Relaxed point defects in DyNbO4 (I41/a)

Each is one defect in a periodic cell, named by the atoms that it adds and removes. Nearby atoms may have rearranged, and its site needn't be the most stable one. Unless it was free, the lattice is the bulk crystal's, which may come from another functional.

One interstitial Ag atom (AgDy10Nb10O40, charge +3), loosely relaxed in HSE06:
61
Lattice="7.7867 2.5956 -5.4826 -2.5956 7.7867 -5.4826 7.7867 2.5956 5.4826" pbc="T T T"
O 4.252 7.813 -7.92
O 6.094 10.419 -7.825
Dy 7.746 6.478 -6.914
Nb 5.213 9.057 -6.88
O 6.598 8.214 -5.946
O 9.257 10.087 -5.913
O 1.494 8.069 -5.737
O 1.285 5.544 -5.213
O 4.037 7.414 -5.155
O 9.136 7.384 -5.2
O 11.927 10.755 -5.18
O 6.383 5.554 -5.136
O -1.131 7.572 -5.135
O 6.646 10.747 -4.948
Dy 2.498 4.059 -4.207
Dy 7.919 8.877 -4.206
Nb 10.591 11.579 -4.215
Dy 7.681 3.904 -4.075
Nb 0.073 6.457 -4.097
Nb 10.337 6.481 -4.069
Dy 2.71 9.043 -4.079
Nb 5.204 6.48 -4.022
O 9.67 10.212 -3.3
O -1 5.247 -3.165
O 11.413 7.708 -3.157
O 6.058 2.536 -3.093
O 4.148 5.154 -3.127
O 9.4 5.16 -3.106
O 0.993 7.77 -3.105
O 6.254 7.807 -3.123
O 1.548 5.238 -2.485
O 8.869 7.69 -2.486
O 12.066 5.132 -2.368
O 6.72 5.205 -2.427
O 3.678 7.751 -2.437
O 13.932 7.752 -2.425
O 3.346 2.456 -2.219
O 7.056 10.485 -2.216
Dy 10.39 3.868 -1.454
Nb 2.627 6.464 -1.493
Nb 7.78 6.48 -1.482
Dy 5.118 3.86 -1.415
Nb 12.969 6.483 -1.418
Dy 5.283 9.095 -1.417
Dy 10.452 9.063 -1.431
Nb 2.604 1.282 -0.811
O 11.606 7.329 -0.458
O 8.934 5.44 -0.429
O 3.843 5.524 -0.435
O 6.575 7.442 -0.426
O 1.108 2.265 -0.267
O 6.647 2.323 -0.296
O 14.127 5.442 -0.308
O 3.737 2.781 0.341
O 6.264 4.8 0.303
O 11.542 4.78 0.532
Nb 7.599 3.959 1.257
Dy 5.204 6.48 1.327
Ag 10.391 3.873 1.851
O 8.516 5.32 2.178
O 6.919 2.642 2.396

One interstitial Ag atom (AgDy10Nb10O40, charge +2, atomic moments summing to 0.9 μB), loosely relaxed in HSE06:
61
Lattice="7.7867 2.5956 -5.4826 -2.5956 7.7867 -5.4826 7.7867 2.5956 5.4826" pbc="T T T"
O 6.146 10.317 -7.855
O 4.312 7.779 -7.815
Dy 7.755 6.431 -6.881
Nb 5.239 9.029 -6.802
O 6.594 8.116 -5.87
O 9.237 10.075 -5.879
O 1.506 8.151 -5.775
O 6.365 5.468 -5.116
O 1.272 5.608 -5.138
O 9.114 7.336 -5.139
O -1.141 7.519 -5.096
O 4.029 7.472 -5.115
O 6.555 10.674 -5.09
O 11.927 10.747 -5.143
Nb 10.556 11.634 -4.278
Dy 2.476 4.07 -4.17
Dy 7.917 8.878 -4.167
Dy 7.714 3.856 -4.064
Dy 2.685 9.086 -4.063
Nb 0.037 6.471 -4.017
Nb 5.198 6.471 -4.047
Nb 10.358 6.471 -4.028
O 9.682 10.286 -3.277
O 6.034 2.537 -3.108
O -0.969 5.167 -3.135
O 4.13 5.203 -3.102
O 9.38 5.15 -3.076
O 6.266 7.736 -3.1
O 1.022 7.793 -3.072
O 11.356 7.776 -3.141
O 6.735 5.146 -2.404
O 1.545 5.232 -2.427
O 12.047 5.218 -2.371
O 8.847 7.71 -2.424
O 3.664 7.791 -2.402
O 13.865 7.755 -2.328
O 3.301 2.589 -2.191
O 7.099 10.347 -2.187
Nb 2.633 6.484 -1.478
Nb 7.761 6.458 -1.479
Dy 5.097 3.856 -1.392
Dy 10.392 3.877 -1.449
Dy 5.3 9.084 -1.39
Dy 10.425 9.102 -1.4
Nb 12.946 6.505 -1.31
Nb 2.604 1.277 -0.935
O 3.833 5.538 -0.418
O 8.945 5.46 -0.398
O 6.556 7.395 -0.417
O 11.584 7.421 -0.387
O 1.109 2.195 -0.293
O 6.598 2.324 -0.325
O 14.193 5.429 -0.324
O 6.248 4.783 0.342
O 3.752 2.824 0.382
O 11.64 4.866 0.39
Nb 7.625 3.897 1.199
Dy 5.197 6.469 1.369
Ag 10.385 3.883 1.763
O 8.494 5.248 2.204
O 6.964 2.613 2.371

One interstitial Ag atom (AgDy10Nb10O40, charge +1), loosely relaxed in HSE06:
61
Lattice="7.7867 2.5956 -5.4826 -2.5956 7.7867 -5.4826 7.7867 2.5956 5.4826" pbc="T T T"
O 6.159 10.281 -7.882
O 4.347 7.796 -7.768
Dy 7.761 6.397 -6.875
Nb 5.254 9.056 -6.748
O 9.215 10.071 -5.87
O 6.59 8.059 -5.848
O 1.492 8.193 -5.806
O 6.431 10.595 -5.224
O 6.368 5.437 -5.097
O 1.284 5.617 -5.123
O 9.1 7.325 -5.123
O -1.15 7.483 -5.074
O 4.014 7.495 -5.093
O 11.923 10.75 -5.117
Nb 10.542 11.677 -4.294
Dy 2.495 4.052 -4.151
Dy 7.894 8.891 -4.151
Dy 7.742 3.842 -4.07
Nb 5.194 6.47 -4.061
Dy 2.659 9.107 -4.07
Nb 0.032 6.462 -4.005
Nb 10.365 6.484 -4.015
O 9.672 10.343 -3.261
O 6.025 2.573 -3.125
O -0.937 5.119 -3.144
O 9.385 5.146 -3.069
O 4.131 5.225 -3.095
O 6.264 7.709 -3.095
O 1.026 7.794 -3.064
O 11.323 7.832 -3.147
O 6.754 5.133 -2.39
O 1.548 5.227 -2.418
O 12.04 5.255 -2.387
O 8.842 7.714 -2.414
O 3.649 7.802 -2.389
O 13.83 7.742 -2.281
O 3.287 2.683 -2.155
O 7.099 10.248 -2.168
Nb 2.624 6.492 -1.475
Nb 7.767 6.45 -1.474
Dy 5.077 3.859 -1.376
Dy 10.393 3.88 -1.445
Dy 5.313 9.075 -1.379
Dy 10.421 9.134 -1.394
Nb 12.936 6.481 -1.25
Nb 2.595 1.268 -1.059
O 8.968 5.465 -0.39
O 3.83 5.563 -0.415
O 6.556 7.375 -0.413
O 11.582 7.47 -0.366
O 1.118 2.159 -0.32
O 6.518 2.309 -0.349
O 14.276 5.439 -0.344
O 11.764 4.944 0.267
O 3.783 2.88 0.422
O 6.258 4.782 0.364
Nb 7.644 3.855 1.178
Dy 5.198 6.467 1.39
Ag 10.39 3.88 1.66
O 8.503 5.194 2.217
O 6.975 2.578 2.348

One interstitial Ag atom (AgDy10Nb10O40, atomic moments summing to 0.9 μB), loosely relaxed in HSE06:
61
Lattice="7.7867 2.5956 -5.4826 -2.5956 7.7867 -5.4826 7.7867 2.5956 5.4826" pbc="T T T"
O 6.147 10.291 -7.864
O 4.355 7.786 -7.762
Dy 7.767 6.408 -6.874
Nb 5.25 9.056 -6.741
O 9.211 10.078 -5.885
O 6.589 8.07 -5.834
O 1.6 8.18 -5.843
O 6.446 10.612 -5.207
O 6.355 5.431 -5.102
O 1.292 5.598 -5.123
O 9.099 7.347 -5.123
O -1.138 7.482 -5.063
O 4.039 7.505 -5.097
O 11.931 10.749 -5.129
Nb 10.535 11.663 -4.311
Dy 7.747 3.841 -4.086
Dy 2.515 4.024 -4.113
Nb 5.2 6.469 -4.067
Dy 7.877 8.92 -4.111
Dy 2.649 9.098 -4.086
Nb 0.052 6.449 -4.008
Nb 10.344 6.494 -4.015
O 9.717 10.291 -3.304
O 11.342 7.813 -3.152
O 6.022 2.555 -3.137
O -0.953 5.132 -3.147
O 9.387 5.132 -3.082
O 4.125 5.253 -3.086
O 6.27 7.688 -3.085
O 1.01 7.813 -3.082
O 6.757 5.119 -2.392
O 12.043 5.245 -2.381
O 1.527 5.268 -2.43
O 8.865 7.675 -2.428
O 3.64 7.819 -2.389
O 13.825 7.746 -2.278
O 3.255 2.8 -2.171
O 7.141 10.14 -2.17
Nb 7.764 6.435 -1.48
Nb 2.629 6.505 -1.478
Dy 5.05 3.834 -1.4
Dy 10.391 3.877 -1.43
Dy 5.35 9.103 -1.397
Dy 10.414 9.126 -1.393
Nb 12.932 6.478 -1.252
Nb 2.604 1.278 -0.951
O 1.016 2.171 -0.352
O 14.266 5.432 -0.351
O 8.972 5.459 -0.404
O 3.823 5.561 -0.411
O 6.57 7.372 -0.409
O 11.589 7.464 -0.352
O 6.519 2.315 -0.349
O 11.742 4.926 0.275
O 3.749 2.863 0.417
O 6.249 4.781 0.356
Nb 7.651 3.871 1.171
Dy 5.197 6.469 1.384
Ag 10.388 3.878 1.773
O 8.461 5.248 2.178
O 6.973 2.596 2.344

One interstitial Ag atom (AgDy10Nb10O40, charge -1, atomic moments summing to 1.9 μB), loosely relaxed in HSE06:
61
Lattice="7.7867 2.5956 -5.4826 -2.5956 7.7867 -5.4826 7.7867 2.5956 5.4826" pbc="T T T"
O 6.237 10.327 -7.868
O 4.204 7.73 -7.814
Nb 5.137 9.112 -6.924
Dy 7.787 6.471 -6.837
O 8.933 9.874 -5.995
O 1.275 8.137 -5.856
O 6.378 8.135 -5.862
O 1.289 5.55 -5.116
O 6.507 5.573 -5.069
O 3.832 7.383 -5.092
O -1.297 7.456 -5.076
O 6.454 10.763 -5.1
O 8.972 7.28 -5.02
O 11.84 10.906 -4.969
Ag 10.381 9.157 -4.352
Dy 2.582 3.882 -4.154
Nb 10.369 6.326 -4.173
Dy 7.798 3.896 -4.1
Nb -0.027 6.474 -4.117
Nb 5.2 6.53 -4.121
Dy 2.629 9.071 -4.115
Dy 7.625 9.112 -4.128
Nb 10.374 11.891 -4.039
O 9.47 5.073 -3.133
O -0.955 5.185 -3.101
O 4.202 5.256 -3.141
O 11.372 7.568 -3.104
O 1.055 7.67 -3.132
O 6.119 7.814 -3.099
O 6.335 2.644 -2.954
O 9.21 10.547 -3.022
O 3.634 2.645 -2.425
O 1.603 4.99 -2.407
O 12.032 5.097 -2.376
O 6.854 5.257 -2.38
O 8.718 7.823 -2.351
O 13.931 7.793 -2.374
O 3.609 7.933 -2.405
O 6.734 10.401 -2.365
Nb 2.588 6.466 -1.701
Nb 2.671 1.273 -1.493
Dy 5.215 3.955 -1.359
Nb 7.8 6.525 -1.362
Nb 12.926 6.476 -1.449
Dy 10.428 3.822 -1.344
Dy 5.135 9.108 -1.305
Dy 10.344 9.092 -1.319
O 4.004 5.623 -0.498
O 1.412 2.235 -0.419
O 9.096 5.569 -0.421
O 11.673 7.424 -0.423
O 6.513 2.229 -0.333
O 14.185 5.605 -0.326
O 6.536 7.489 -0.334
O 3.958 2.93 0.326
O 11.564 4.821 0.349
O 6.537 4.857 0.362
Dy 5.313 6.511 1.33
Nb 7.774 3.888 1.407
O 6.773 2.659 2.413
O 8.754 5.161 2.36

One interstitial Ag atom (AgDy10Nb10O40, charge -2, atomic moments summing to 0.9 μB), relaxed in HSE06:
61
Lattice="7.7867 2.5956 -5.4826 -2.5956 7.7867 -5.4826 7.7867 2.5956 5.4826" pbc="T T T"
O 4.289 7.839 -7.795
O 6.155 10.301 -7.836
Dy 7.847 6.417 -6.898
Nb 5.154 9.168 -6.712
O 4.088 5.058 -5.873
O 6.403 7.963 -5.851
O 1.245 8.143 -5.922
O 8.887 9.981 -5.924
O 1.325 5.485 -5.15
O 6.65 5.512 -5.112
O -1.373 7.335 -5.052
O 9.128 7.428 -5.139
O 3.82 7.512 -5.117
O 6.108 10.436 -5.136
O 11.542 10.72 -5.105
Nb 5.225 6.488 -4.331
Dy 7.816 3.842 -4.153
Nb -0.037 6.404 -4.175
Dy 2.746 4.015 -4.096
Nb 10.41 6.492 -4.096
Dy 7.716 8.92 -4.072
Dy 2.508 9.061 -4.149
Nb 10.344 11.697 -3.945
O 9.501 5.075 -3.255
O 4.403 5.254 -3.18
O 6.029 7.705 -3.158
O 0.875 7.754 -3.229
O 6.219 2.654 -3.068
O -0.866 5.095 -3.135
O 11.32 7.802 -3.095
O 9.526 10.135 -3.07
O 1.758 5.206 -2.362
O 11.961 5.182 -2.376
O 8.703 7.628 -2.369
O 3.695 2.726 -2.29
O 7.019 5.149 -2.301
O 3.383 7.786 -2.314
O 6.774 10.21 -2.309
Nb 2.618 1.277 -1.554
Dy 10.357 3.831 -1.584
Dy 5.266 3.991 -1.36
Dy 5.128 8.999 -1.372
Dy 10.39 9.083 -1.37
Nb 12.997 6.361 -1.307
Nb 2.561 6.507 -1.265
Nb 7.829 6.411 -1.217
O 1.38 2.186 -0.47
O 14.527 5.619 -0.52
O 6.304 2.257 -0.391
O 9.317 5.521 -0.433
O 3.938 5.589 -0.352
O 6.512 7.483 -0.342
O 6.562 5.026 0.322
O 12.148 5.267 0.269
O 3.961 3.053 0.432
Ag 10.317 3.877 1.199
Dy 5.161 6.524 1.411
Nb 7.543 3.885 1.556
O 8.77 5.271 2.349
O 6.693 2.418 2.414
O 6.185 5.079 3.064

One interstitial Ag atom (AgDy10Nb10O40, charge -3), loosely relaxed in HSE06:
61
Lattice="7.7867 2.5956 -5.4826 -2.5956 7.7867 -5.4826 7.7867 2.5956 5.4826" pbc="T T T"
O 6.033 10.541 -7.885
O 4.306 7.538 -7.794
Nb 5.204 9.057 -7.059
Dy 7.769 6.647 -6.922
Dy 2.524 6.617 -6.638
O 6.535 8.387 -5.906
O 3.967 9.79 -5.917
O 9.038 10.197 -5.775
O 1.138 7.91 -5.533
O 9.139 7.482 -5.339
O 11.809 10.793 -5.2
O 1.244 5.461 -5.06
O 6.502 5.806 -5.111
O -1.408 7.504 -5.111
O 3.864 7.276 -4.96
Nb 10.27 5.931 -4.721
Dy 7.616 3.905 -4.228
Nb -0.013 6.595 -4.185
Dy 2.664 3.923 -4.124
Nb 10.311 11.405 -4.138
Nb 5.257 6.519 -3.954
Dy 2.622 8.947 -4.015
Dy 7.626 9.344 -4.025
Ag 10.349 8.642 -3.834
O 11.76 7.031 -3.42
O 4.473 4.976 -3.279
O 9.537 5.028 -3.303
O 6.142 2.396 -3.131
O -1.023 5.345 -3.126
O 6.149 7.968 -3.066
O 0.86 7.732 -3.017
O 9.26 10.814 -2.57
O 6.883 5.342 -2.456
O 1.758 5.334 -2.367
O 6.638 10.678 -2.376
O 3.616 7.635 -2.321
O 8.684 7.997 -2.306
O 12.151 4.781 -2.167
O 3.265 2.978 -2.128
Nb 12.835 6.476 -1.714
Dy 5.307 3.752 -1.422
Dy 10.316 3.903 -1.354
Nb 7.806 6.612 -1.377
Dy 5.118 9.235 -1.367
Nb 2.741 1.423 -1.214
Nb 2.609 6.478 -1.161
O 9.184 5.679 -0.576
O 11.587 7.353 -0.625
O 4.089 5.446 -0.545
O 14.185 5.746 -0.506
O 1.074 2.346 -0.443
O 6.504 7.487 -0.35
O 4.231 2.641 0.173
O 6.633 4.791 0.278
O 9.04 3.16 0.455
O 11.544 4.743 0.614
Dy 5.268 6.402 1.275
Nb 7.789 4.005 1.563
O 8.655 5.522 2.216
O 6.713 2.607 2.343
O 6.279 5.202 2.996
